Relaxed point defects in BNH2C4 (R3m)

Each is one defect in a periodic cell, named by the atoms that it adds and removes. Nearby atoms may have rearranged, and its site needn't be the most stable one. Unless it was free, the lattice is the bulk crystal's, which may come from another functional.

H in place of one N atom (B16C64H33N15, charge -1, atomic moments summing to 0.4 μB), loosely relaxed in r2SCAN+rVV10:
128
Lattice="-10.045 0 0 -5.0225 -8.6992 0 -5.0225 2.8997 9.9904" pbc="T T T"
N -6.304 -7.982 0.039
N -8.857 -7.861 0.025
N -11.217 -3.757 0.027
B -2.441 -2.969 0.037
N -10.057 -1.489 0.04
N -2.505 -1.467 0.022
B -3.771 -0.657 0.037
B -1.261 -0.74 0.034
N -13.857 -8.018 0.097
N -11.34 -7.967 0.135
B -12.609 -7.298 0.132
B -5.045 -7.269 0.075
B -10.2 -7.025 0.097
N -12.554 -5.864 0.138
N -4.997 -5.815 0.097
B -11.17 -5.343 0.103
B -6.23 -5.065 0.072
B -3.726 -5.103 0.101
N -6.225 -3.609 0.073
N -3.727 -3.642 0.066
B -7.488 -2.884 0.077
B -4.97 -2.884 0.07
N -7.521 -1.442 0.12
N -5.001 -1.425 0.073
B -8.804 -0.761 0.083
B -6.268 -0.7 0.112
H -13.825 -6.533 2.623
H -11.303 -6.519 2.626
H -8.814 -6.52 2.626
H -6.295 -6.526 2.628
H -12.56 -4.357 2.622
H -10.059 -4.363 2.626
H -7.556 -4.355 2.627
H -5.042 -4.354 2.622
H -11.31 -2.178 2.623
H -8.805 -2.178 2.627
H -6.298 -2.179 2.622
H -3.78 -2.176 2.62
H -10.059 -0.001 2.627
H -7.553 0.002 2.624
H -5.037 0.01 2.622
H -2.524 0.003 2.623
C -13.826 -6.529 3.727
C -11.314 -6.527 3.73
C -8.804 -6.526 3.73
C -6.293 -6.527 3.731
C -12.569 -4.353 3.725
C -10.058 -4.354 3.73
C -7.549 -4.352 3.731
C -5.037 -4.353 3.726
C -11.313 -2.178 3.727
C -8.803 -2.178 3.731
C -6.293 -2.178 3.726
C -3.781 -2.178 3.724
C -10.059 -0.003 3.731
C -7.549 -0.002 3.727
C -5.037 -0.001 3.726
C -2.525 -0.002 3.727
C -15.082 -7.251 4.219
C -12.571 -7.251 4.218
C -10.06 -7.251 4.219
C -7.549 -7.251 4.218
C -13.826 -5.079 4.211
C -11.315 -5.077 4.219
C -8.804 -5.076 4.221
C -6.293 -5.076 4.219
C -12.57 -2.902 4.213
C -10.059 -2.903 4.218
C -7.548 -2.902 4.219
C -5.038 -2.902 4.213
C -11.315 -0.727 4.216
C -8.803 -0.727 4.219
C -6.294 -0.726 4.212
C -3.782 -0.727 4.213
C -16.336 -5.077 5.774
C -13.826 -5.079 5.763
C -11.315 -5.078 5.773
C -8.804 -5.078 5.777
C -15.081 -2.904 5.767
C -12.57 -2.905 5.767
C -10.059 -2.904 5.774
C -7.547 -2.904 5.775
C -13.827 -0.727 5.767
C -11.314 -0.728 5.77
C -8.804 -0.728 5.774
C -6.293 -0.727 5.764
C -12.571 1.448 5.773
C -10.06 1.447 5.774
C -7.547 1.447 5.772
C -5.036 1.447 5.773
C -15.081 -5.801 6.26
C -12.572 -5.801 6.259
C -10.06 -5.802 6.265
C -7.548 -5.801 6.264
C -13.825 -3.632 6.25
C -11.316 -3.627 6.261
C -8.804 -3.627 6.264
C -6.291 -3.626 6.263
C -12.571 -1.453 6.253
C -10.06 -1.453 6.261
C -7.547 -1.452 6.26
C -5.04 -1.449 6.251
C -11.316 0.723 6.261
C -8.804 0.723 6.262
C -6.293 0.722 6.259
C -3.782 0.722 6.261
H -13.824 -3.648 7.349
H -15.096 -1.443 7.35
H -17.589 -5.802 7.37
H -15.075 -5.794 7.365
H -12.578 -5.799 7.364
H -10.061 -5.804 7.37
H -16.323 -3.62 7.369
H -11.319 -3.626 7.366
H -8.801 -3.625 7.37
H -12.569 -1.452 7.356
H -10.06 -1.453 7.366
H -7.537 -1.452 7.364
H -13.826 0.717 7.365
H -11.315 0.721 7.366
H -8.802 0.723 7.367
H -6.293 0.715 7.364
H -14.279 -2.454 8.622
B -13.638 -2.091 9.55
B -12.581 -4.326 9.987
N -12.498 -2.878 9.963
N -13.745 -0.708 9.955
B -15.036 -0.055 9.986

B in place of one C atom (B17C63H32N16, charge -1), loosely relaxed in r2SCAN+rVV10:
128
Lattice="-10.045 0 0 -5.0225 -8.6992 0 -5.0225 2.8997 9.9904" pbc="T T T"
N -10.046 -5.804 0.004
H -13.802 -6.538 2.627
H -11.306 -6.528 2.623
H -8.783 -6.528 2.622
H -6.288 -6.537 2.627
H -5.021 -4.481 2.578
H -7.535 -4.351 2.616
H -12.553 -4.35 2.616
H -10.045 -4.342 2.623
H -11.283 -2.175 2.628
H -8.807 -2.176 2.629
H -6.393 -2.106 2.579
H -3.652 -2.108 2.578
H -10.045 0.001 2.629
H -7.541 0.016 2.628
H -5.021 0.002 2.617
H -2.504 0.015 2.627
C -13.802 -6.533 3.733
C -11.3 -6.526 3.729
C -8.786 -6.526 3.728
C -6.286 -6.533 3.733
C -12.555 -4.351 3.723
C -7.532 -4.351 3.722
C -5.02 -4.404 3.684
C -10.044 -4.349 3.729
C -11.288 -2.178 3.734
C -8.801 -2.179 3.735
C -6.323 -2.148 3.685
C -3.718 -2.148 3.684
C -10.044 0.001 3.735
C -7.536 0.013 3.734
C -5.021 -0.001 3.723
C -2.507 0.011 3.733
B -5.021 -2.899 4.148
C -7.532 -7.251 4.219
C -15.067 -7.249 4.216
C -12.557 -7.249 4.219
C -10.044 -7.249 4.211
C -13.814 -5.087 4.2
C -11.3 -5.074 4.211
C -8.788 -5.075 4.211
C -6.274 -5.086 4.199
C -12.546 -2.892 4.2
C -10.046 -2.899 4.219
C -7.543 -2.892 4.199
C -11.299 -0.723 4.216
C -8.79 -0.724 4.215
C -6.29 -0.72 4.199
C -3.754 -0.721 4.2
C -16.322 -5.068 5.759
C -13.816 -5.066 5.76
C -11.304 -5.07 5.768
C -8.788 -5.069 5.767
C -15.071 -2.896 5.792
C -12.562 -2.896 5.761
C -10.045 -2.895 5.772
C -7.531 -2.894 5.759
C -13.816 -0.725 5.76
C -11.302 -0.722 5.771
C -8.79 -0.722 5.771
C -6.277 -0.727 5.759
C -5.024 1.449 5.767
C -12.556 1.454 5.772
C -10.047 1.454 5.771
C -7.535 1.452 5.772
C -15.069 -5.792 6.249
C -12.562 -5.795 6.25
C -10.046 -5.796 6.248
C -17.577 -5.794 6.251
C -16.323 -3.619 6.26
C -13.818 -3.618 6.26
C -11.304 -3.617 6.25
C -8.787 -3.617 6.252
C -15.069 -1.449 6.261
C -12.561 -1.447 6.25
C -10.047 -1.445 6.26
C -7.533 -1.447 6.251
C -13.812 0.726 6.251
C -11.302 0.728 6.259
C -8.792 0.728 6.259
C -6.281 0.724 6.251
H -17.574 -5.788 7.357
H -15.069 -5.787 7.356
H -12.563 -5.789 7.356
H -10.045 -5.797 7.355
H -16.373 -3.65 7.373
H -13.766 -3.65 7.372
H -11.309 -3.621 7.357
H -8.781 -3.621 7.358
H -12.565 -1.45 7.357
H -7.527 -1.451 7.357
H -15.07 -1.391 7.374
H -10.046 -1.446 7.366
H -13.817 0.721 7.358
H -11.301 0.728 7.365
H -8.792 0.728 7.365
H -6.275 0.719 7.357
N -18.833 -5.079 9.97
N -16.323 -5.082 9.982
N -13.813 -5.081 9.981
N -11.303 -5.079 9.97
B -17.576 -4.355 9.979
B -15.068 -4.355 9.987
B -12.559 -4.354 9.978
B -10.045 -4.358 9.97
N -17.581 -2.905 9.982
N -12.556 -2.904 9.982
N -10.044 -2.908 9.966
B -16.324 -2.181 9.986
B -13.812 -2.181 9.988
B -11.298 -2.181 9.974
B -8.791 -2.179 9.973
N -16.324 -0.73 9.982
N -13.81 -0.73 9.983
N -11.302 -0.731 9.968
N -8.79 -0.73 9.966
B -15.066 -0.009 9.98
B -12.554 -0.005 9.974
B -10.046 -0.006 9.974
B -7.535 -0.006 9.972
N -15.068 1.442 9.97
N -12.559 1.446 9.966
N -10.044 1.444 9.966
N -7.531 1.445 9.964
B -13.814 2.169 9.97
B -11.3 2.166 9.972
B -8.789 2.167 9.971
B -6.277 2.17 9.969

B in place of one H atom (B17C64H31N16, charge -4), loosely relaxed in r2SCAN+rVV10:
128
Lattice="-10.045 0 0 -5.0225 -8.6992 0 -5.0225 2.8997 9.9904" pbc="T T T"
N -11.308 -7.946 0.005
N -8.813 -7.946 0.002
B -6.273 -5.057 0.105
B -3.8 -5.058 0.105
N -6.289 -3.591 0.064
N -3.785 -3.591 0.068
B -5.036 -2.868 0.083
B -7.55 -2.844 0.107
B -2.523 -2.844 0.105
N -5.036 -1.423 0.068
B -6.314 -0.702 0.112
B -3.759 -0.703 0.111
N -5.037 -5.76 0.277
N -7.541 -1.422 0.28
N -2.534 -1.422 0.279
B -5.035 -7.332 0.497
B -8.904 -0.639 0.499
B -1.167 -0.64 0.499
B -10.049 -0.007 1.869
H -13.852 -6.575 2.599
H -6.236 -6.576 2.598
H -11.303 -6.543 2.603
H -8.785 -6.543 2.604
H -12.556 -4.369 2.609
H -10.044 -4.362 2.604
H -7.532 -4.368 2.609
H -5.021 -4.371 2.614
H -6.279 -2.188 2.614
H -3.763 -2.187 2.614
H -11.286 -2.139 2.598
H -8.801 -2.142 2.598
H -7.579 -0.031 2.598
H -5.021 -0.016 2.609
H -2.462 -0.032 2.598
C -10.044 -0.014 3.566
C -13.813 -6.54 3.703
C -11.301 -6.542 3.707
C -8.786 -6.542 3.707
C -6.275 -6.54 3.703
C -12.555 -4.367 3.712
C -10.043 -4.364 3.707
C -7.531 -4.367 3.712
C -5.021 -4.367 3.716
C -11.301 -2.189 3.702
C -8.786 -2.189 3.703
C -6.276 -2.191 3.717
C -3.765 -2.191 3.716
C -7.532 -0.019 3.702
C -5.021 -0.017 3.712
C -2.51 -0.019 3.702
C -15.067 -7.277 4.173
C -12.559 -7.267 4.195
C -10.044 -7.264 4.199
C -7.529 -7.267 4.195
C -13.81 -5.095 4.201
C -11.299 -5.091 4.199
C -8.789 -5.091 4.199
C -6.278 -5.095 4.201
C -12.551 -2.915 4.199
C -10.044 -2.912 4.195
C -7.537 -2.915 4.199
C -5.021 -2.916 4.206
C -11.288 -0.733 4.171
C -8.8 -0.734 4.17
C -6.28 -0.738 4.199
C -3.763 -0.738 4.2
C -11.294 -0.735 5.733
C -8.795 -0.735 5.732
C -10.045 1.428 5.734
C -16.324 -5.09 5.756
C -13.81 -5.09 5.756
C -11.299 -5.089 5.754
C -8.79 -5.089 5.753
C -15.067 -2.913 5.761
C -12.554 -2.913 5.754
C -10.044 -2.912 5.75
C -7.534 -2.913 5.754
C -13.811 -0.738 5.755
C -6.279 -0.738 5.755
C -12.555 1.435 5.751
C -7.534 1.435 5.751
C -5.022 1.437 5.752
C -17.58 -5.814 6.247
C -15.068 -5.82 6.238
C -12.555 -5.815 6.246
C -10.045 -5.813 6.25
C -16.325 -3.639 6.25
C -13.811 -3.638 6.25
C -11.299 -3.637 6.246
C -8.791 -3.637 6.246
C -15.068 -1.461 6.25
C -12.551 -1.46 6.238
C -10.045 -1.459 6.233
C -7.54 -1.46 6.239
C -13.812 0.713 6.246
C -11.297 0.709 6.233
C -8.794 0.708 6.233
C -6.279 0.712 6.246
H -15.067 -5.834 7.342
H -12.541 -1.458 7.342
H -10.044 -1.457 7.34
H -7.549 -1.456 7.343
H -11.292 0.708 7.339
H -8.797 0.706 7.34
H -17.596 -5.808 7.351
H -12.539 -5.808 7.351
H -10.044 -5.816 7.354
H -11.297 -3.654 7.351
H -8.793 -3.655 7.351
H -16.329 -3.642 7.354
H -13.804 -3.641 7.354
H -15.066 -1.457 7.353
H -13.827 0.724 7.351
H -6.263 0.724 7.35
N -18.824 -5.024 9.876
N -11.343 -5.024 9.895
B -17.633 -4.34 9.912
B -12.532 -4.339 9.917
N -15.083 -2.867 9.883
B -16.35 -2.134 9.944
B -13.814 -2.135 9.945
B -15.082 0.079 9.9
N -15.083 1.453 9.855
B -15.082 -4.332 9.953
N -17.594 -2.856 9.984
N -12.572 -2.856 9.984
N -16.347 -0.695 9.978
N -13.819 -0.696 9.984

B in place of one H atom (B17C64H31N16, charge +1, atomic moments summing to 0.7 μB), loosely relaxed in r2SCAN+rVV10:
128
Lattice="-10.045 0 0 -5.0225 -8.6992 0 -5.0225 2.8997 9.9904" pbc="T T T"
B -9.978 0.051 2.27
H -13.824 -6.538 2.645
H -11.304 -6.526 2.637
H -8.789 -6.526 2.637
H -6.269 -6.536 2.646
H -7.534 -4.351 2.637
H -12.558 -4.35 2.636
H -10.047 -4.35 2.637
H -5.026 -4.349 2.637
H -11.301 -2.163 2.644
H -8.793 -2.165 2.644
H -6.279 -2.177 2.638
H -3.77 -2.175 2.638
H -7.548 0.001 2.644
H -5.024 -0.001 2.636
H -2.501 -0.002 2.645
C -11.301 -6.526 3.742
C -8.792 -6.525 3.742
C -12.556 -4.352 3.742
C -10.046 -4.353 3.742
C -7.537 -4.353 3.742
C -5.024 -4.351 3.743
C -6.279 -2.177 3.744
C -3.769 -2.176 3.743
C -5.024 0.001 3.742
C -16.328 -6.523 3.759
C -13.811 -6.524 3.76
C -11.303 -2.18 3.755
C -8.79 -2.18 3.757
C -10.052 -0.002 3.778
C -7.532 0 3.759
C -2.517 0 3.756
C -12.556 -7.248 4.238
C -10.047 -7.249 4.231
C -7.539 -7.249 4.238
C -13.813 -5.07 4.232
C -11.302 -5.076 4.231
C -8.792 -5.076 4.231
C -6.281 -5.071 4.234
C -12.562 -2.903 4.232
C -10.048 -2.904 4.236
C -7.533 -2.904 4.233
C -5.024 -2.901 4.231
C -6.276 -0.726 4.232
C -3.772 -0.726 4.233
C -15.071 -7.227 4.258
C -11.322 -0.736 4.252
C -8.773 -0.737 4.255
C -16.326 -5.073 5.79
C -13.813 -5.073 5.79
C -11.302 -5.075 5.786
C -8.792 -5.075 5.786
C -15.07 -2.899 5.785
C -12.559 -2.901 5.789
C -10.047 -2.902 5.793
C -7.534 -2.901 5.789
C -13.816 -0.726 5.789
C -11.303 -0.726 5.808
C -8.792 -0.726 5.808
C -6.279 -0.726 5.788
C -10.047 1.448 5.812
C -7.534 1.45 5.795
C -5.025 1.449 5.786
C -12.56 1.45 5.795
C -17.583 -5.797 6.275
C -15.07 -5.792 6.28
C -12.558 -5.797 6.275
C -10.048 -5.799 6.27
C -16.325 -3.623 6.276
C -13.816 -3.623 6.274
C -11.305 -3.626 6.274
C -8.791 -3.625 6.274
C -15.07 -1.45 6.276
C -12.565 -1.452 6.279
C -10.048 -1.454 6.286
C -7.531 -1.452 6.28
C -13.817 0.725 6.275
C -11.307 0.726 6.288
C -8.788 0.726 6.289
C -6.279 0.725 6.275
H -17.584 -5.795 7.38
H -15.07 -5.787 7.385
H -12.555 -5.797 7.38
H -10.047 -5.801 7.376
H -16.324 -3.622 7.38
H -13.817 -3.623 7.379
H -11.305 -3.63 7.379
H -8.788 -3.629 7.378
H -15.071 -1.451 7.38
H -12.57 -1.455 7.384
H -10.044 -1.46 7.39
H -7.528 -1.454 7.384
H -13.82 0.724 7.38
H -11.314 0.728 7.392
H -8.78 0.725 7.392
H -6.275 0.723 7.38
N -18.826 -5.075 9.874
N -11.296 -5.076 9.908
B -17.567 -4.348 9.926
B -12.557 -4.349 9.946
B -10.039 -4.345 9.892
N -10.04 -2.9 9.946
B -15.062 -0.009 9.95
N -15.063 1.448 9.91
N -12.551 1.447 9.947
N -7.531 1.447 9.949
B -13.8 2.169 9.894
B -6.28 2.168 9.904
N -16.318 -5.076 9.957
N -13.807 -5.076 9.966
B -15.062 -4.351 9.971
N -17.573 -2.902 9.958
N -15.063 -2.902 9.977
N -12.552 -2.902 9.967
B -16.317 -2.178 9.973
B -13.808 -2.178 9.976
B -11.297 -2.176 9.964
B -8.783 -2.176 9.96
N -16.318 -0.727 9.97
N -13.808 -0.727 9.97
N -11.296 -0.727 9.977
N -8.785 -0.727 9.975
B -12.551 -0.004 9.966
B -10.04 -0.002 9.977
B -7.53 -0.005 9.965
N -10.041 1.448 9.974
B -11.293 2.173 9.959
B -8.786 2.172 9.963

B in place of one N atom (B17C64H32N15, charge -2), loosely relaxed in r2SCAN+rVV10:
128
Lattice="-10.045 0 0 -5.0225 -8.6992 0 -5.0225 2.8997 9.9904" pbc="T T T"
B -10.045 -7.284 0.25
B -11.322 -5.067 0.244
B -8.762 -5.066 0.248
B -10.043 -5.805 0.753
H -13.804 -6.524 2.633
H -11.259 -6.502 2.639
H -8.833 -6.502 2.638
H -6.287 -6.524 2.632
H -12.532 -4.364 2.636
H -10.046 -4.402 2.637
H -7.559 -4.364 2.636
H -5.023 -4.353 2.631
H -11.298 -2.182 2.633
H -8.793 -2.183 2.634
H -6.281 -2.174 2.633
H -3.764 -2.173 2.632
H -10.046 0 2.632
H -7.529 0.006 2.634
H -5.023 0.029 2.637
H -2.516 0.007 2.633
C -13.81 -6.525 3.737
C -11.299 -6.525 3.745
C -8.79 -6.525 3.744
C -6.28 -6.526 3.737
C -12.551 -4.354 3.74
C -10.045 -4.354 3.744
C -7.539 -4.355 3.74
C -5.023 -4.352 3.736
C -11.299 -2.178 3.737
C -8.791 -2.178 3.739
C -6.279 -2.176 3.738
C -3.765 -2.175 3.737
C -10.045 -0.001 3.738
C -7.532 0.001 3.739
C -5.022 0.005 3.741
C -2.512 0.001 3.737
C -15.068 -7.248 4.224
C -12.554 -7.248 4.229
C -10.045 -7.246 4.241
C -7.537 -7.248 4.229
C -13.811 -5.075 4.226
C -11.298 -5.078 4.24
C -8.794 -5.078 4.239
C -6.28 -5.075 4.226
C -12.555 -2.902 4.226
C -10.046 -2.906 4.228
C -7.535 -2.903 4.226
C -5.022 -2.901 4.223
C -11.302 -0.726 4.224
C -8.789 -0.726 4.224
C -6.276 -0.724 4.225
C -3.767 -0.724 4.226
C -16.325 -5.072 5.781
C -13.814 -5.072 5.782
C -11.305 -5.071 5.791
C -8.79 -5.07 5.791
C -15.071 -2.895 5.778
C -12.559 -2.896 5.782
C -10.047 -2.894 5.784
C -7.536 -2.895 5.781
C -13.816 -0.722 5.782
C -11.302 -0.721 5.78
C -8.792 -0.721 5.779
C -6.281 -0.721 5.782
C -12.556 1.452 5.784
C -10.047 1.452 5.779
C -7.538 1.452 5.783
C -5.026 1.451 5.791
C -17.58 -5.796 6.274
C -15.07 -5.796 6.268
C -12.56 -5.797 6.275
C -10.048 -5.796 6.279
C -16.325 -3.62 6.27
C -13.817 -3.62 6.27
C -11.304 -3.619 6.273
C -8.791 -3.618 6.275
C -15.071 -1.446 6.271
C -12.559 -1.445 6.268
C -10.047 -1.445 6.271
C -7.537 -1.445 6.27
C -13.813 0.728 6.275
C -11.302 0.728 6.27
C -8.793 0.728 6.271
C -6.283 0.728 6.276
H -17.568 -5.796 7.378
H -15.07 -5.792 7.371
H -12.57 -5.796 7.379
H -10.048 -5.798 7.382
H -16.315 -3.615 7.374
H -13.826 -3.615 7.374
H -11.31 -3.611 7.377
H -8.784 -3.611 7.378
H -15.07 -1.461 7.376
H -12.563 -1.449 7.372
H -10.047 -1.443 7.374
H -7.532 -1.449 7.373
H -13.808 0.719 7.378
H -11.298 0.726 7.373
H -8.796 0.726 7.374
H -6.287 0.72 7.379
N -12.556 1.45 9.831
N -18.836 -5.083 9.889
N -13.797 -5.104 9.941
N -11.295 -5.079 9.883
B -10.042 -4.359 9.888
B -17.569 -4.349 9.938
B -12.564 -4.347 9.927
N -17.609 -2.901 9.94
N -12.523 -2.9 9.936
N -10.043 -2.909 9.876
B -11.296 -2.185 9.888
B -8.789 -2.185 9.889
N -16.339 -0.703 9.945
N -11.297 -0.724 9.887
N -8.791 -0.724 9.892
B -15.065 -0.016 9.941
B -12.562 0.002 9.88
B -10.043 -0.007 9.892
B -7.524 0.002 9.887
N -15.067 1.448 9.883
N -10.041 1.437 9.892
N -7.529 1.45 9.861
B -13.812 2.169 9.871
B -11.302 2.172 9.882
B -8.781 2.175 9.887
B -6.273 2.173 9.877
N -16.339 -5.11 9.961
N -13.792 -0.701 9.96

B in place of one N atom (B17C64H32N15, charge -1, atomic moments summing to 0.5 μB), loosely relaxed in r2SCAN+rVV10:
128
Lattice="-10.045 0 0 -5.0225 -8.6992 0 -5.0225 2.8997 9.9904" pbc="T T T"
N -11.312 -8.017 0.013
N -8.762 -3.598 0.009
B -10.043 -7.333 0.283
B -11.367 -5.041 0.27
B -8.719 -5.039 0.275
B -10.043 -5.803 0.717
H -13.809 -6.523 2.629
H -11.271 -6.509 2.635
H -8.82 -6.509 2.634
H -6.282 -6.523 2.629
H -12.544 -4.357 2.634
H -10.046 -4.384 2.634
H -7.547 -4.358 2.634
H -5.023 -4.351 2.627
H -11.3 -2.178 2.629
H -8.79 -2.178 2.63
H -6.279 -2.174 2.629
H -3.766 -2.174 2.629
H -10.045 0 2.627
H -7.531 0.002 2.629
H -5.023 0.016 2.634
H -2.514 0.003 2.629
C -13.811 -6.525 3.733
C -11.298 -6.524 3.742
C -8.791 -6.524 3.741
C -6.279 -6.526 3.734
C -12.554 -4.352 3.738
C -10.045 -4.353 3.741
C -7.535 -4.353 3.738
C -5.022 -4.351 3.732
C -11.3 -2.176 3.734
C -8.79 -2.176 3.735
C -6.278 -2.176 3.734
C -3.766 -2.176 3.734
C -10.045 0 3.732
C -7.533 0 3.734
C -5.022 0.002 3.739
C -2.511 0 3.734
C -15.068 -7.249 4.221
C -12.555 -7.249 4.222
C -10.045 -7.248 4.233
C -7.536 -7.248 4.222
C -13.812 -5.076 4.223
C -11.3 -5.076 4.232
C -8.791 -5.076 4.232
C -6.278 -5.076 4.222
C -12.556 -2.901 4.222
C -10.046 -2.903 4.222
C -7.534 -2.901 4.222
C -5.022 -2.901 4.221
C -11.301 -0.725 4.221
C -8.79 -0.725 4.221
C -6.278 -0.725 4.222
C -3.766 -0.724 4.222
C -16.325 -5.071 5.778
C -13.814 -5.07 5.778
C -11.304 -5.07 5.785
C -8.79 -5.07 5.785
C -15.07 -2.895 5.776
C -12.56 -2.895 5.778
C -10.047 -2.895 5.778
C -7.534 -2.895 5.777
C -13.815 -0.723 5.778
C -11.302 -0.722 5.776
C -8.791 -0.722 5.775
C -6.28 -0.723 5.777
C -12.557 1.453 5.778
C -10.047 1.452 5.776
C -7.536 1.453 5.778
C -5.025 1.451 5.786
C -17.579 -5.796 6.268
C -15.07 -5.796 6.264
C -12.561 -5.796 6.268
C -10.047 -5.796 6.27
C -16.325 -3.62 6.266
C -13.816 -3.62 6.266
C -11.304 -3.618 6.267
C -8.791 -3.618 6.268
C -15.07 -1.447 6.268
C -12.559 -1.445 6.265
C -10.047 -1.445 6.264
C -7.536 -1.445 6.266
C -13.813 0.727 6.268
C -11.303 0.728 6.264
C -8.792 0.728 6.264
C -6.282 0.727 6.269
H -17.571 -5.797 7.372
H -15.069 -5.793 7.368
H -12.567 -5.797 7.372
H -10.047 -5.796 7.375
H -16.32 -3.619 7.371
H -13.819 -3.618 7.371
H -11.307 -3.613 7.371
H -8.787 -3.613 7.372
H -15.07 -1.453 7.373
H -12.561 -1.448 7.369
H -10.047 -1.444 7.368
H -7.533 -1.448 7.37
H -13.808 0.721 7.372
H -11.299 0.727 7.367
H -8.794 0.727 7.367
H -6.286 0.721 7.373
N -12.558 1.445 9.836
N -18.835 -5.079 9.896
N -11.298 -5.079 9.894
B -10.044 -4.353 9.889
N -10.044 -2.904 9.865
B -11.291 -2.18 9.892
B -8.797 -2.181 9.892
N -11.291 -0.725 9.876
N -8.796 -0.726 9.876
B -12.549 0.003 9.886
B -10.043 -0.003 9.871
B -7.538 0.003 9.889
N -15.066 1.447 9.897
N -10.045 1.44 9.877
N -7.53 1.445 9.856
B -13.81 2.171 9.879
B -11.307 2.16 9.888
B -8.782 2.16 9.892
B -6.276 2.17 9.885
N -13.8 -5.116 9.988
B -17.57 -4.353 9.978
B -12.562 -4.352 9.971
N -17.614 -2.898 9.983
N -12.52 -2.898 9.981
N -16.347 -0.701 9.986
B -15.066 -0.012 9.979

N in place of one C atom (B16C63H32N17, charge -1), loosely relaxed in r2SCAN+rVV10:
128
Lattice="-10.045 0 0 -5.0225 -8.6992 0 -5.0225 2.8997 9.9904" pbc="T T T"
N -11.343 -7.988 0
B -10.087 -7.264 0
N -12.599 -5.813 0
N -10.087 -5.813 0.003
B -8.831 -5.088 0.002
H -7.444 -4.293 2.549
H -6.295 -6.56 2.62
H -13.796 -6.538 2.632
H -4.974 -4.327 2.602
H -8.826 -2.181 2.622
H -6.234 -2.151 2.602
H -10.066 -0.016 2.634
H -7.536 0.016 2.632
H -8.845 -6.583 2.671
H -11.27 -6.512 2.696
H -12.469 -4.371 2.692
H -10.117 -4.369 2.673
H -11.304 -2.191 2.66
H -3.717 -2.149 2.656
H -2.523 -0.003 2.659
H -4.994 0.087 2.692
C -13.808 -6.53 3.739
C -6.278 -6.529 3.726
C -7.497 -4.331 3.657
C -4.993 -4.343 3.707
C -8.79 -2.181 3.727
C -6.254 -2.159 3.707
C -10.051 -0.009 3.74
C -7.534 -0.001 3.738
C -11.297 -6.527 3.804
C -8.798 -6.521 3.778
C -12.523 -4.364 3.798
C -10.041 -4.365 3.78
C -13.791 -2.167 3.762
C -11.295 -2.185 3.766
C -12.557 0.002 3.766
C -5.015 0.03 3.798
C -15.071 -7.255 4.217
C -12.566 -7.259 4.247
C -7.538 -7.245 4.242
C -13.804 -5.077 4.221
C -8.739 -5.05 4.187
C -6.252 -5.066 4.176
C -10.04 -2.912 4.247
C -7.511 -2.886 4.18
C -5.005 -2.892 4.212
C -11.302 -0.731 4.245
C -8.793 -0.733 4.218
C -6.274 -0.723 4.22
C -10.056 -7.217 4.328
C -11.276 -5.105 4.328
C -12.541 -2.905 4.266
C -3.762 -0.713 4.265
C -16.281 -5.068 5.739
C -8.593 -4.973 5.666
C -7.503 -2.878 5.744
C -13.838 -5.084 5.765
C -15.051 -2.898 5.77
C -12.54 -2.92 5.822
C -10.025 -2.931 5.799
C -13.814 -0.709 5.821
C -11.301 -0.731 5.801
C -8.798 -0.744 5.773
C -6.291 -0.75 5.764
C -10.06 1.443 5.772
C -7.573 1.42 5.801
C -12.564 1.473 5.794
C -11.356 -5.164 5.929
C -5.118 1.441 5.926
C -17.52 -5.751 6.217
C -15.069 -5.795 6.237
C -16.3 -3.618 6.234
C -8.714 -3.61 6.221
C -7.527 -1.462 6.238
C -12.649 -5.819 6.293
H -9.458 -5.468 6.286
C -11.279 -3.667 6.337
C -13.814 -3.636 6.27
C -15.073 -1.454 6.268
C -12.554 -1.454 6.301
C -10.043 -1.472 6.276
C -6.333 0.645 6.289
C -11.313 0.729 6.275
C -8.821 0.702 6.263
C -13.831 0.76 6.334
N -10.455 -6.035 6.697
H -15.082 -5.783 7.344
H -17.553 -5.716 7.327
H -8.698 -3.66 7.329
H -16.317 -3.629 7.342
H -7.519 -1.477 7.345
H -12.709 -5.821 7.393
H -13.84 -3.658 7.375
H -11.269 -3.62 7.438
H -15.105 -1.467 7.373
H -10.025 -1.461 7.382
H -12.543 -1.448 7.406
H -6.364 0.595 7.389
H -13.78 0.743 7.435
H -11.296 0.739 7.38
H -8.83 0.695 7.368
N -7.576 1.438 9.946
B -6.315 2.163 9.922
N -18.877 -5.088 9.977
N -13.855 -5.088 9.983
N -11.345 -5.087 9.963
B -17.624 -4.365 9.986
B -12.596 -4.365 9.974
B -10.089 -4.367 9.954
N -12.599 -2.912 9.983
N -10.087 -2.914 9.973
B -16.366 -2.189 9.989
B -11.342 -2.19 9.976
B -8.832 -2.19 9.978
N -16.366 -0.74 9.98
N -13.853 -0.738 9.987
N -11.341 -0.739 9.974
N -8.831 -0.738 9.977
B -15.11 -0.011 9.978
B -12.598 -0.013 9.979
B -10.086 -0.014 9.974
B -7.575 -0.011 9.965
N -15.108 1.434 9.968
N -12.599 1.436 9.975
N -10.087 1.437 9.978
B -13.858 2.162 9.958
B -11.344 2.161 9.979
B -8.83 2.161 9.967
